Relaxed structures from a DFT study of the gas-phase reaction Al(CH3)3 + Si(NH2)(OSiH3)3 → Al(NHSi(OSiH3)3)(CH3)2 + CH4; second reactant: a molecular model of an amino group on oxide, surface modeled: silicon oxynitride

They can include metastable forms and fragments. Learned potentials proposed many of the starting structures.

The reactants' complex (1 Al, 3 C, 20 H, 1 N, 3 O and 4 Si atoms, singlet), relaxed in ωB97X-D3(BJ):
32
pbc="F F F"
Al -2.053 0.69 0.094
C -3.087 2.335 -0.283
H -2.776 2.836 -1.219
H -4.162 2.11 -0.398
H -3.015 3.085 0.527
C -1.832 -0.544 -1.437
H -1.151 -1.391 -1.25
H -1.482 -0.023 -2.345
H -2.807 -0.994 -1.696
C -2.301 -0.081 1.899
H -1.997 0.614 2.704
H -3.371 -0.293 2.073
H -1.767 -1.029 2.077
N -0.158 1.548 0.249
H -0.147 2.279 -0.459
H -0.16 2.012 1.154
Si 1.208 0.457 0.068
O 0.926 -0.872 0.915
Si 0.645 -2.458 1.234
H -0.522 -2.949 0.469
H 1.856 -3.23 0.853
H 0.405 -2.596 2.689
O 1.393 0.187 -1.508
Si 1.523 -1.061 -2.577
H 0.655 -0.798 -3.744
H 2.94 -1.147 -3.013
H 1.143 -2.332 -1.912
O 2.511 1.213 0.668
Si 4.055 0.718 0.976
H 4.217 0.484 2.431
H 4.322 -0.544 0.236
H 4.988 1.776 0.526
